Relaxed structures from a DFT study of atomic I adsorbed on Ir(111)

They can include metastable forms and reference structures, such as a clean host or a free molecule. Learned potentials proposed many of the starting structures, and made any amorphous part.

A slab (IIr96), relaxed in rev-vdW-DF2 with the first 64 atoms held:
97
Lattice="10.9144 0 0 -5.4572 9.4522 0 0 0 27.5" pbc="T T F"
Ir 1.364 0.788 6
Ir 4.093 0.788 6
Ir 6.822 0.788 6
Ir 9.55 0.788 6
Ir 0 3.151 6
Ir 2.729 3.151 6
Ir 5.457 3.151 6
Ir 8.186 3.151 6
Ir -1.364 5.514 6
Ir 1.364 5.514 6
Ir 4.093 5.514 6
Ir 6.822 5.514 6
Ir -2.729 7.877 6
Ir 0 7.877 6
Ir 2.729 7.877 6
Ir 5.457 7.877 6
Ir 0 0 8.228
Ir 2.729 0 8.228
Ir 5.457 0 8.228
Ir 8.186 0 8.228
Ir -1.364 2.363 8.228
Ir 1.364 2.363 8.228
Ir 4.093 2.363 8.228
Ir 6.822 2.363 8.228
Ir -2.729 4.726 8.228
Ir 0 4.726 8.228
Ir 2.729 4.726 8.228
Ir 5.457 4.726 8.228
Ir -4.093 7.089 8.228
Ir -1.364 7.089 8.228
Ir 1.364 7.089 8.228
Ir 4.093 7.089 8.228
Ir 0 1.575 10.456
Ir 2.729 1.575 10.456
Ir 5.457 1.575 10.456
Ir 8.186 1.575 10.456
Ir -1.364 3.938 10.456
Ir 1.364 3.938 10.456
Ir 4.093 3.938 10.456
Ir 6.822 3.938 10.456
Ir -2.729 6.301 10.456
Ir 0 6.301 10.456
Ir 2.729 6.301 10.456
Ir 5.457 6.301 10.456
Ir -4.093 8.665 10.456
Ir -1.364 8.665 10.456
Ir 1.364 8.665 10.456
Ir 4.093 8.665 10.456
Ir 1.364 0.788 12.684
Ir 4.093 0.788 12.684
Ir 6.822 0.788 12.684
Ir 9.55 0.788 12.684
Ir 0 3.151 12.684
Ir 2.729 3.151 12.684
Ir 5.457 3.151 12.684
Ir 8.186 3.151 12.684
Ir -1.364 5.514 12.684
Ir 1.364 5.514 12.684
Ir 4.093 5.514 12.684
Ir 6.822 5.514 12.684
Ir -2.729 7.877 12.684
Ir 0 7.877 12.684
Ir 2.729 7.877 12.684
Ir 5.457 7.877 12.684
Ir -1.362 2.359 14.896
Ir 1.369 2.36 14.897
Ir 4.095 2.358 14.899
Ir 6.825 2.36 14.893
Ir -2.723 4.741 14.923
Ir 0.004 4.725 14.899
Ir 2.733 4.723 14.898
Ir 5.462 4.726 14.899
Ir -4.083 7.088 14.911
Ir -1.363 7.089 14.911
Ir 1.366 7.085 14.9
Ir 4.097 7.085 14.897
Ir -5.437 9.439 14.926
Ir -2.724 9.444 14.912
Ir -0.01 9.439 14.924
Ir 2.733 9.45 14.896
Ir 0.003 1.585 17.081
Ir 2.74 1.608 17.079
Ir 5.478 1.582 17.081
Ir 8.194 1.571 17.08
Ir -1.344 3.913 17.082
Ir 1.376 3.93 17.085
Ir 4.107 3.931 17.084
Ir 6.827 3.919 17.081
Ir -2.715 6.232 17.115
Ir 0.049 6.274 17.08
Ir 2.742 6.296 17.085
Ir 5.434 6.276 17.08
Ir -4.138 8.69 17.119
Ir -1.299 8.686 17.116
Ir 1.396 8.66 17.082
Ir 4.086 8.658 17.082
I -2.716 7.87 19.283

A slab (IIr96), relaxed in rev-vdW-DF2 with the first 64 atoms held:
97
Lattice="10.9144 0 0 -5.4572 9.4522 0 0 0 27.5" pbc="T T F"
Ir 1.364 0.788 6
Ir 4.093 0.788 6
Ir 6.822 0.788 6
Ir 9.55 0.788 6
Ir 0 3.151 6
Ir 2.729 3.151 6
Ir 5.457 3.151 6
Ir 8.186 3.151 6
Ir -1.364 5.514 6
Ir 1.364 5.514 6
Ir 4.093 5.514 6
Ir 6.822 5.514 6
Ir -2.729 7.877 6
Ir 0 7.877 6
Ir 2.729 7.877 6
Ir 5.457 7.877 6
Ir 0 0 8.228
Ir 2.729 0 8.228
Ir 5.457 0 8.228
Ir 8.186 0 8.228
Ir -1.364 2.363 8.228
Ir 1.364 2.363 8.228
Ir 4.093 2.363 8.228
Ir 6.822 2.363 8.228
Ir -2.729 4.726 8.228
Ir 0 4.726 8.228
Ir 2.729 4.726 8.228
Ir 5.457 4.726 8.228
Ir -4.093 7.089 8.228
Ir -1.364 7.089 8.228
Ir 1.364 7.089 8.228
Ir 4.093 7.089 8.228
Ir 0 1.575 10.456
Ir 2.729 1.575 10.456
Ir 5.457 1.575 10.456
Ir 8.186 1.575 10.456
Ir -1.364 3.938 10.456
Ir 1.364 3.938 10.456
Ir 4.093 3.938 10.456
Ir 6.822 3.938 10.456
Ir -2.729 6.301 10.456
Ir 0 6.301 10.456
Ir 2.729 6.301 10.456
Ir 5.457 6.301 10.456
Ir -4.093 8.665 10.456
Ir -1.364 8.665 10.456
Ir 1.364 8.665 10.456
Ir 4.093 8.665 10.456
Ir 1.364 0.788 12.684
Ir 4.093 0.788 12.684
Ir 6.822 0.788 12.684
Ir 9.55 0.788 12.684
Ir 0 3.151 12.684
Ir 2.729 3.151 12.684
Ir 5.457 3.151 12.684
Ir 8.186 3.151 12.684
Ir -1.364 5.514 12.684
Ir 1.364 5.514 12.684
Ir 4.093 5.514 12.684
Ir 6.822 5.514 12.684
Ir -2.729 7.877 12.684
Ir 0 7.877 12.684
Ir 2.729 7.877 12.684
Ir 5.457 7.877 12.684
Ir 0.005 -0.001 14.9
Ir 8.191 0.004 14.892
Ir -1.359 2.374 14.912
Ir 1.37 2.36 14.898
Ir 4.098 2.36 14.898
Ir 6.828 2.372 14.915
Ir -2.726 4.725 14.901
Ir -0.006 4.716 14.912
Ir 2.732 4.723 14.9
Ir 5.471 4.718 14.914
Ir -4.079 7.081 14.914
Ir -1.369 7.079 14.915
Ir 1.363 7.083 14.892
Ir 4.103 7.083 14.895
Ir -2.724 9.449 14.898
Ir 0.003 9.45 14.897
Ir 8.2 1.531 17.072
Ir 0.023 1.554 17.083
Ir 2.743 1.567 17.083
Ir 5.46 1.556 17.08
Ir -1.312 3.908 17.129
Ir 1.394 3.929 17.083
Ir 4.087 3.927 17.082
Ir 6.795 3.912 17.124
Ir -2.719 6.338 17.124
Ir 0.045 6.311 17.072
Ir 2.739 6.298 17.078
Ir 5.435 6.314 17.076
Ir -4.086 8.675 17.082
Ir -1.346 8.671 17.08
Ir 1.377 8.657 17.079
Ir 4.101 8.658 17.078
I -2.721 4.722 19.306
